Relaxed crystal structures

Bi2GeS4 (R-3m), relaxed in HSE06+D3:
{"group": "R-3m", "cell": {"a": 3.915, "c": 36.583}, "sites": [["Bi", "6c", 0, 0, 0.425], ["Ge", "3a", 0, 0, 0], ["S", "6c", 0, 0, 0.1313], ["S", "6c", 0, 0, 0.2931]]}

Sb2SiS4 (R-3m), relaxed in HSE06+D3:
{"group": "R-3m", "cell": {"a": 3.768, "c": 36.055}, "sites": [["Sb", "6c", 0, 0, 0.4234], ["Si", "3a", 0, 0, 0], ["S", "6c", 0, 0, 0.1303], ["S", "6c", 0, 0, 0.2947]]}

Bi2SiS4 (R-3m), relaxed in HSE06+D3:
{"group": "R-3m", "cell": {"a": 3.868, "c": 36.399}, "sites": [["Bi", "6c", 0, 0, 0.4236], ["Si", "3a", 0, 0, 0], ["S", "6c", 0, 0, 0.131], ["S", "6c", 0, 0, 0.2957]]}

GeSb2S4 (R-3m), relaxed in HSE06+D3:
{"group": "R-3m", "cell": {"a": 3.82, "c": 36.354}, "sites": [["Sb", "6c", 0, 0, 0.4246], ["Ge", "3a", 0, 0, 0], ["S", "6c", 0, 0, 0.1303], ["S", "6c", 0, 0, 0.2918]]}

Bi2CdS4 (R-3m), relaxed in HSE06+D3:
{"group": "R-3m", "cell": {"a": 3.946, "c": 36.048}, "sites": [["Bi", "6c", 0, 0, 0.4251], ["Cd", "3a", 0, 0, 0], ["S", "6c", 0, 0, 0.1311], ["S", "6c", 0, 0, 0.2931]]}
